Relaxed structures: amorphous Ga30Ge14Te56

A learned potential made each cell by melting and quenching, and DFT then relaxed it at 0 K.

A cell of the glass, with its volume free (Ga30Ge14Te56), relaxed in r2SCAN+rVV10:
100
Lattice="14.6887 0 0 0 14.6887 0 0 0 14.6887" pbc="T T T"
Ga 2.034 0.46 0.095
Ge 10.286 4.126 0.263
Ga 10.222 6.614 0.366
Te 7.526 7.618 0.39
Ga 3.416 7.729 0.416
Te 4.92 9.962 0.473
Te 8.694 10.428 0.686
Te 4.235 1.707 0.832
Te 2.333 12.663 1.024
Te 14.502 1.455 1.125
Ge 14.099 7.11 1.129
Te 5.213 5.887 1.31
Te 9.832 0.158 1.537
Te 11.769 8.359 1.767
Ga 0.795 3.776 2.014
Te 1.611 8.112 2.279
Te 13.581 12.222 2.255
Ga 4.178 14.158 2.315
Ge 9.915 2.791 2.358
Te 6.594 13.313 2.352
Te 13.325 5.055 2.702
Te 7.377 3.373 2.874
Ga 11.365 13.403 3.143
Ga 8.564 9.802 3.207
Ga 14.674 14.573 3.197
Ga 6.208 7.159 3.395
Te 2.836 4.281 3.6
Te 8.9 7.122 3.764
Te 5.933 9.847 3.847
Te 2.459 14.455 4.365
Ga 10.98 2.566 4.583
Ga 14.142 11.083 4.609
Te 9.858 11.707 4.593
Ga 7.754 13.487 4.69
Te 12.6 0.409 4.762
Te 2.097 10.762 4.932
Ga 2.797 2.285 5.238
Te 13.233 8.688 5.282
Ga 7.406 2.9 5.436
Te 9.037 0.873 5.788
Ge 0.676 5.006 5.943
Te 5.247 6.733 5.891
Ge 1.289 8.246 5.869
Ga 7.903 6.862 6.212
Ga 6.333 10.424 6.423
Te 0.505 2.313 6.508
Ga 11.245 3.767 6.712
Te 6.183 12.975 6.682
Te 5.081 2.418 6.824
Te 13.531 12.398 6.863
Te 8.649 4.537 7.248
Te 8.496 9.126 7.405
Ga 1.382 11.662 7.356
Te 12.896 5.724 7.47
Ga 13.247 9.877 7.696
Ga 4.813 4.952 7.802
Te 11.832 1.678 8.227
Te 4.45 9.544 8.164
Te 2.25 5.393 8.286
Te 9.857 12.74 8.328
Te 0.974 9.251 8.508
Te 2.79 13.512 8.5
Ge 2.219 2.721 8.89
Ga 6.629 8.368 9.224
Te 11.533 9.421 9.645
Ga 13.209 4.875 9.928
Te 6.141 5.936 9.903
Ge 3.989 11.64 9.857
Te 13.84 12.973 10.209
Ga 11.435 12.094 10.27
Ga 8.393 13.47 10.277
Te 14.582 2.673 10.369
Te 8.084 1.437 10.456
Ga 10.682 2.062 10.467
Ge 6.246 12.251 10.746
Te 4.222 3.361 11.102
Te 10.893 4.625 11.22
Te 14.684 6.646 11.247
Te 7.342 9.828 11.33
Ga 12.946 8.526 11.686
Te 2.174 10.777 11.768
Ga 1.869 2.952 12.126
Te 2.014 0.267 12.24
Te 9.788 12.472 12.412
Te 12.073 0.937 12.471
Te 3.768 7.148 12.553
Ge 0.091 12.531 12.664
Ge 4.987 1.057 12.838
Te 10.541 7.965 12.759
Ge 7.622 1.435 13.137
Ga 5.827 8.575 13.114
Te 5.886 13.032 13.232
Ge 12.216 3.574 13.4
Ga 9.797 0.236 13.542
Te 14.178 9.93 13.488
Te 7.962 3.981 13.734
Ge 13.814 5.651 13.688
Ga 3.676 11.701 13.693
Te 1.568 4.625 14.253
Ge 11.302 10.097 14.382

A cell of the glass, with its volume free (Ga30Ge14Te56), relaxed in r2SCAN+rVV10:
100
Lattice="14.622 0 0 0 14.622 0 0 0 14.622" pbc="T T T"
Ga 6.838 0.646 0.235
Te 13.159 2.345 0.216
Te 6.669 12.617 0.415
Ga 3.367 6.534 0.639
Te 8.92 7.773 0.741
Te 10.884 11.577 0.793
Ga 7.549 5.594 1.028
Ga 11.776 4.374 1.242
Te 9.27 3.592 1.398
Te 5.051 8.471 1.459
Te 2.359 1.017 1.594
Ge 14.209 13.389 1.735
Ga 2.031 12.822 1.818
Te 1.811 4.953 1.998
Ga 8.733 12.324 2.125
Te 6.111 2.144 2.233
Te 0.74 9.49 2.314
Ga 14.277 1.164 2.379
Ge 14.078 6.833 2.91
Ga 3.219 9.522 3.081
Te 9.718 14.509 3.154
Te 11.836 8.618 3.277
Te 6.495 5.923 3.489
Ge 9.195 7.887 3.46
Te 12.74 12.113 3.612
Te 3.749 11.997 3.677
Te 12.447 4.661 3.768
Ge 9.349 5.042 3.765
Te 7.792 10.465 3.833
Ge 4.21 0.749 4.014
Ga 7.691 1.119 4.12
Ge 14.291 2.609 4.446
Te 3.386 7.372 4.723
Ge 0.765 7.04 5.155
Te 1.586 0.222 5.28
Ga 6.271 4.338 5.614
Ge 1.14 12.134 5.56
Te 12.056 1.603 5.657
Te 3.975 3.021 5.71
Te 8.609 3.122 5.653
Te 6.231 14.122 5.664
Ge 12.05 9.345 5.848
Ga 12.411 13.665 5.79
Ge 9.604 10.424 5.87
Te 9.795 13.02 6.645
Te 0.286 9.033 6.816
Te 0.727 5.084 6.908
Ga 4.487 7.982 7.049
Te 11.288 6.899 7.103
Ga 5.063 1.13 7.338
Te 6.666 6.419 7.336
Te 5.037 10.537 7.575
Ga 2.677 11.929 7.573
Ga 1.065 0.358 7.841
Te 14.003 12.967 7.777
Ga 13.812 6.874 7.99
Ge 11.961 2.919 8.214
Te 8.484 9.803 8.349
Te 6.73 2.409 8.892
Te 3.428 14.312 8.896
Te 10.121 1.077 9.099
Te 14.604 2.379 9.059
Ga 10.601 8.411 9.135
Te 3.16 7.279 9.229
Ge 9.291 12.267 9.23
Te 12.408 10.325 9.323
Te 4.456 3.687 9.896
Ga 5.584 6.162 9.873
Ga 4.071 9.647 9.934
Te 1.882 11.087 10.237
Te 7.133 13.236 10.367
Te 14.246 6.86 10.631
Ga 14.407 9.53 10.843
Ga 11.04 11.906 10.958
Te 11.95 3.648 11.316
Te 9.871 7.511 11.408
Ga 9.74 2.123 11.459
Ge 14.231 1.71 11.718
Te 5.973 9.624 11.801
Te 12.159 14.027 11.889
Te 8.143 4.113 11.964
Ga 11.987 6.135 11.965
Ge 6.902 6.862 12.01
Ga 5.745 3.233 12.167
Te 1.222 14.15 12.307
Te 1.683 3.648 12.503
Te 5.06 0.831 12.826
Ga 8.174 12.999 12.777
Te 9.634 10.807 12.976
Te 2.316 7.72 13.142
Te 13.561 10.271 13.244
Ga 2.529 1.357 13.629
Te 9.299 0.615 13.718
Ga 4.293 9.492 13.786
Ga 13.729 13.039 13.823
Te 5.371 5.249 13.994
Te 2.923 11.735 14.03
Ga 1.182 9.765 14.412
Ga 0.204 4.41 14.549
Te 12.913 6.376 14.478

A cell of the glass, with its volume free (Ga30Ge14Te56), relaxed in r2SCAN+rVV10:
100
Lattice="14.6123 0 0 0 14.6123 0 0 0 14.6123" pbc="T T T"
Ge 8.793 2.374 0.346
Te 10.991 4.024 0.327
Te 8.461 6.653 0.277
Ga 3.654 6.824 0.27
Te 3.268 4.182 0.403
Ge 0.596 4.906 0.406
Ga 14.182 9.329 0.357
Ga 6.443 13.22 0.367
Te 5.66 10.681 0.779
Te 12.692 7.39 1.138
Te 5.095 0.661 1.247
Ga 12.186 1.869 1.313
Ga 8.211 10.635 1.531
Te 8.651 13.225 1.773
Te 1.505 10.143 1.966
Ga 10.206 7.276 2.116
Ga 0.692 14.446 2.234
Te 7.387 3.903 2.399
Te 13.159 12.875 2.403
Te 14.54 2.36 2.582
Ge 7.334 1.107 2.784
Te 4.4 7.335 2.803
Ga 3.1 4.976 2.957
Ge 5.017 13.211 3.382
Te 8.53 8.886 3.493
Te 10.779 1.408 3.585
Te 0.646 5.967 3.625
Ga 1.998 8.245 3.78
Te 11.227 5.535 3.86
Ga 9.399 3.697 4.062
Ge 0.324 11.422 4.126
Te 2.403 13.609 4.057
Te 12.601 9.523 4.277
Te 3.381 3.096 4.673
Ga 13.14 1.765 4.809
Te 10.014 12.663 5.035
Te 6.133 0.407 5.184
Ga 10.188 10.02 5.242
Te 5.7 10.981 5.386
Ga 1.476 4.544 5.809
Ge 10.443 7.291 5.873
Te 14.058 14.176 6.021
Te 1.718 9.471 6.105
Ga 7.516 12.902 6.059
Te 6.146 6.776 6.29
Te 8.637 3.361 6.502
Ga 13.721 9.13 6.567
Te 13.754 3.431 6.782
Ge 8.539 5.927 6.865
Ga 11.768 13.102 7.012
Ge 4.869 4.504 7.069
Te 2.642 6.015 7.551
Te 12.533 6.884 7.573
Te 8.988 9.626 7.558
Ga 5.218 11.634 7.842
Te 2.889 1.564 7.918
Te 10.48 0.45 8.024
Ga 0.306 1.322 7.963
Te 13.052 11.111 8.257
Te 7.243 12.931 8.671
Te 2.887 12.47 8.827
Te 7.332 1.865 9.343
Te 4.75 8.99 9.383
Ge 10.842 9.984 9.389
Te 8.585 6.323 9.553
Ga 11.07 7.505 9.756
Te 0.427 8.738 9.995
Ga 3.194 2.981 10.076
Te 5.267 4.641 10.068
Te 11.328 3.638 10.184
Ga 2.575 10.182 10.195
Ga 11.479 0.994 10.339
Te 14.059 0.253 10.405
Ga 8.691 3.796 10.535
Te 0.879 4.356 10.47
Te 10.802 12.25 10.705
Ge 4.144 6.878 10.837
Ga 1.702 6.818 11.111
Ga 3.971 13.215 11.23
Te 8.153 9.286 11.386
Ga 6.523 1.368 11.731
Te 3.862 1.184 12.04
Te 11.977 7.147 12.208
Te 6.743 13.209 12.308
Ga 9.047 11.512 12.383
Te 10.158 0.508 12.598
Ga 12.119 4.473 12.557
Ge 5.554 10.169 12.597
Te 2.858 11.263 12.629
Ge 14.199 1.391 12.891
Ge 14.487 3.831 12.858
Te 13.68 10.788 12.918
Te 7.388 3.577 12.972
Te 5.472 7.416 13.065
Ga 9.714 8.229 13.267
Te 1.263 7.306 13.78
Ge 12.289 0.292 14.024
Te 1.289 14.336 14.226
Ga 13.553 12.857 14.404
Te 10.287 10.509 14.564

A cell of the glass, with its volume free (Ga30Ge14Te56), relaxed in r2SCAN+rVV10:
100
Lattice="14.6939 0 0 0 14.6939 0 0 0 14.6939" pbc="T T T"
Te 6.267 12.181 0.041
Ge 0.822 0.528 0.055
Ge 3.412 12.108 0.066
Te 13.083 4.713 0.208
Te 2.108 6.404 0.291
Ge 11.255 8.876 0.364
Ga 11.533 11.476 0.404
Te 9.359 6.927 0.784
Ga 10.65 4.591 1.133
Te 5.669 8.695 1.139
Te 5.81 4.421 1.629
Ga 3.727 2.792 1.732
Te 13.549 8.12 1.653
Ge 14.323 13.29 1.92
Te 1.474 10.715 1.972
Te 12.348 0.671 2.391
Ga 6.125 13.218 2.471
Te 8.808 10.449 2.575
Ge 7.9 2.377 2.729
Ga 3.705 9.593 2.709
Te 4.097 0.34 2.813
Ga 5.39 6.683 2.888
Te 1.282 3.214 2.982
Te 12.06 11.919 3.025
Ga 9.273 7.995 3.211
Ge 12.882 6.005 3.475
Te 8.378 14.12 3.494
Ge 12.687 3.08 3.559
Te 10.055 3.954 3.678
Ga 12.915 9.557 3.775
Te 3.234 7.386 4.164
Te 4.945 11.452 4.235
Te 1.088 13.481 4.445
Ga 7.164 10.031 4.531
Te 7.214 7.328 4.753
Ga 0.842 1.352 4.918
Te 11.27 7.81 4.943
Ge 2.419 4.709 5.015
Ga 4.84 1.299 5.195
Te 6.644 3.206 5.183
Te 0.369 9.669 5.427
Te 0.021 5.798 5.76
Te 13.132 1.749 5.937
Ga 8.009 13.52 6.019
Ge 14.545 12.159 6.413
Te 11.952 12.177 6.525
Te 2.681 2.151 6.603
Te 8.467 10.979 6.628
Te 5.822 14.503 7.139
Te 9.729 0.453 7.26
Ga 13.487 3.975 7.268
Ga 7.511 1.939 7.375
Te 11.122 5.089 7.639
Ge 14.468 8.343 7.721
Te 3.451 5.482 8.424
Ga 12.522 7.11 8.733
Ga 0.812 12.392 8.671
Te 3.341 12.706 8.672
Ga 2.356 0.384 8.829
Ga 1.869 7.627 8.785
Te 7.395 7.641 8.786
Ge 6.861 10.326 8.77
Te 10.597 8.86 8.921
Ga 11.983 11.14 8.913
Te 3.698 9.389 9.057
Te 14.533 0.048 9.267
Te 7.294 3.604 9.32
Te 14.504 3.571 9.733
Te 14.329 10.306 9.735
Ga 9.806 3.945 9.782
Ga 5.069 7.316 9.769
Ga 9.644 14.636 9.9
Te 3.994 1.939 10.284
Ge 2.421 4.083 10.429
Ga 8.441 11.263 10.51
Te 11.099 1.918 10.705
Ge 13.556 5.905 10.665
Te 7.242 13.782 10.751
Te 10.907 12.496 10.851
Te 0.989 7.337 11.306
Ga 9.81 8.24 11.409
Te 9.622 5.608 11.889
Te 5.12 6.309 12.249
Ga 2.569 5.533 12.534
Ga 12.177 5.767 12.696
Te 12.24 8.479 12.66
Te 8.159 9.759 12.687
Ga 3.989 0.99 12.822
Te 3.11 10.194 12.843
Te 2.204 13.738 12.857
Te 13.611 1.035 12.969
Ga 7.57 14.047 13.369
Te 6.288 1.575 13.824
Te 13.743 11.874 13.776
Ga 3.938 7.996 14.006
Te 2.474 2.74 14.102
Ge 0.606 9.587 14.303
Te 9.505 2.695 14.507
Ga 11.603 1.119 14.584
Te 9.918 13.64 14.646

A cell of the glass, with its volume free (Ga30Ge14Te56), relaxed in r2SCAN+rVV10:
100
Lattice="14.6718 0 0 0 14.6718 0 0 0 14.6718" pbc="T T T"
Ga 2.975 3.414 0.077
Te 14.137 8.99 0.095
Ga 1.321 10.902 0.135
Ga 6.957 13.553 0.337
Te 9.455 4.203 0.405
Te 2.756 6.047 0.527
Ga 5.017 7.587 0.581
Te 4.343 13.776 0.695
Te 13.285 5.234 0.778
Te 7.421 11.073 0.913
Te 12.775 1.168 0.957
Ga 11.849 10.147 0.952
Te 10.026 8.241 1.412
Te 8.333 0.801 1.493
Ge 4.803 11.207 1.626
Te 2.009 1.873 2.085
Te 1.335 12.02 2.477
Te 12.231 12.036 2.722
Te 6.058 8.226 2.918
Ge 4.244 0.514 3.009
Ge 9.373 12.705 3.033
Te 6.701 4.369 3.102
Ge 2.745 5.841 3.142
Ge 6.56 1.666 3.338
Te 10.901 4.625 3.711
Te 1.603 8.143 3.719
Ge 3.269 10.742 3.749
Ga 10.559 7.196 3.761
Ga 1.942 3.709 4.043
Ga 4.923 6.198 4.07
Te 6.392 12.573 4.45
Ge 12.762 2.269 4.532
Ge 3.755 13.253 4.631
Te 10.227 0.073 4.818
Te 14.281 4.546 4.883
Ga 8.619 4.757 4.912
Ga 11.882 10.659 4.944
Te 12.64 8.153 5.107
Te 9.251 10.776 5.12
Te 14.571 0.335 5.152
Ga 7.898 1.248 5.415
Te 3.78 2.608 5.514
Te 8.591 7.301 5.63
Ga 2.167 8.103 6.326
Ge 6.736 14.092 6.543
Ga 11.435 2.984 6.628
Ga 10.12 12.821 6.601
Te 4.37 6.572 6.699
Te 8.632 3.184 7.006
Ga 10.87 7.406 7.035
Te 12.484 11.916 7.247
Te 4.179 14.125 7.195
Te 2.041 10.648 7.281
Ga 13.679 14.342 7.437
Ga 14.332 5.174 7.453
Te 6.081 9.849 7.455
Ge 3.658 4.074 7.639
Te 0.271 7.578 7.982
Te 11.771 5.2 8.245
Ga 4.314 11.662 8.254
Te 11.737 1.074 8.604
Te 1.187 3.309 8.578
Te 8.388 13.303 8.552
Te 10.48 9.374 8.865
Ga 8.105 10.677 8.907
Ge 5.523 3.446 9.247
Te 0.898 14.02 9.218
Te 7.533 6.39 9.424
Ga 5.849 8.391 9.805
Ga 2.221 10.102 9.994
Te 4.326 1.145 10.095
Te 3.387 7.854 10.481
Te 14.128 10.217 10.481
Ge 13.56 1.439 10.616
Ga 9.092 8.013 10.728
Te 3.92 11.969 10.792
Ga 1.94 4.312 10.933
Ga 14.409 12.719 11.137
Te 4.451 4.825 11.243
Te 8.025 3.042 11.404
Te 7.403 9.998 11.382
Te 0.359 6.294 11.577
Te 11.921 3.443 11.827
Te 12.17 14.013 11.786
Ga 5.97 1.432 12.039
Te 11.303 7.169 12.056
Te 7.418 13.864 12.426
Ga 12.667 9.476 12.58
Te 1.203 2.583 12.895
Ga 9.143 1.121 13.043
Ge 13.986 4.486 13.079
Te 10.79 11.111 13.424
Te 1.121 13.119 13.351
Te 6.821 6.992 13.467
Ga 7.277 4.449 13.564
Ga 11.077 2.234 14.042
Te 3.805 9.9 14.187
Ge 13.079 13.425 14.327
Te 5.472 2.596 14.449
Ga 11.018 6.274 14.567

A cell of the glass, with its volume free (Ga30Ge14Te56), relaxed in r2SCAN+rVV10:
100
Lattice="14.7278 0 0 0 14.7278 0 0 0 14.7278" pbc="T T T"
Te 11.881 3.186 0.213
Ga 3.38 1.408 0.717
Te 11.678 13.27 0.654
Ge 14.203 14.122 0.785
Te 2.32 6.458 0.91
Ga 6.575 8.35 0.887
Te 8.906 9.422 1.008
Te 3.811 13.66 1.258
Te 10.041 6.209 1.586
Te 5.715 6.073 1.708
Ga 1.315 4.218 1.769
Te 13.167 8.372 1.822
Te 7.873 2.522 1.857
Te 4.61 10.023 2.031
Ge 11.466 4.254 2.646
Te 7.156 12.286 2.623
Ga 7.839 5.114 2.671
Ge 2.594 8.441 2.754
Te 0.129 12.25 2.825
Te 3.329 2.958 2.998
Ga 0.366 9.534 3.089
Ge 13.965 4.247 3.192
Ge 10.313 8.47 3.178
Te 13.926 1.552 3.267
Ge 2.326 13.58 3.359
Ga 9.703 2.91 3.824
Te 11.15 11.469 3.777
Ga 1.703 1.128 4.067
Te 9.99 0.35 4.268
Ga 8.658 11.267 4.515
Ge 5.231 9.754 4.725
Ga 5.99 13.24 4.702
Te 8.066 8.661 4.892
Te 3.549 7.721 5.044
Te 5.731 1.125 5.139
Te 8.126 4.515 5.209
Ga 12.362 0.656 5.313
Te 0.605 5.341 5.318
Te 11.391 6.401 5.322
Te 3.499 12.39 5.448
Te 14.672 9.622 5.776
Ga 12.378 11.023 5.986
Ga 8.152 0.558 6.345
Ga 13.567 7.253 6.328
Te 7.722 12.583 6.647
Te 13.47 13.414 6.614
Te 1.625 1.089 6.685
Ga 4.068 0.01 6.901
Te 12.419 2.726 6.948
Ge 9.609 7.544 6.979
Ga 0.254 3.397 7.11
Te 4.069 4.579 7.332
Ge 8.98 2.46 7.754
Te 10.672 10.072 7.76
Ge 12.912 0.551 8.667
Te 13.377 6.957 8.945
Te 10.204 0.338 8.987
Te 4.397 9.139 8.95
Te 1.731 8.068 9.079
Te 5.064 13.585 9.091
Ga 2.49 5.507 9.178
Te 0.947 11.924 9.189
Te 7.412 6.355 9.337
Ga 5.469 4.392 9.466
Te 0.381 4.01 9.595
Ge 12.274 9.215 9.721
Te 7.104 2.34 9.808
Ga 3.455 11.419 9.777
Te 7.592 10.603 9.938
Te 2.176 1.195 10.521
Te 11.037 4.465 10.507
Ge 14.629 14.276 10.835
Ga 8.439 4.447 10.857
Te 11.731 12.6 10.931
Ga 10.855 1.931 11.004
Ga 13.937 10.759 10.968
Ga 7.893 8.231 11.143
Te 3.929 5.222 11.518
Ga 4.106 14.471 11.544
Ga 9.623 11.163 11.664
Te 10.531 8.572 11.833
Ga 1.798 7.357 11.981
Te 13.134 1.493 12.203
Ga 6.371 11.003 12.284
Ga 2.987 2.919 12.376
Te 3.927 11.961 12.393
Te 9.152 0.867 12.716
Te 14.031 6.021 12.748
Te 5.898 8.457 12.952
Ga 11.525 14.288 13.054
Te 0.642 13.083 13.239
Te 5.128 1.609 13.311
Te 7.982 4.924 13.34
Ge 11.291 5.494 13.254
Ge 13.91 10.809 13.464
Te 8.231 12.206 13.573
Te 1.535 9.55 13.813
Te 1.206 2.569 14.36
Ga 9.275 2.886 14.407
Ga 0.066 7.538 14.713
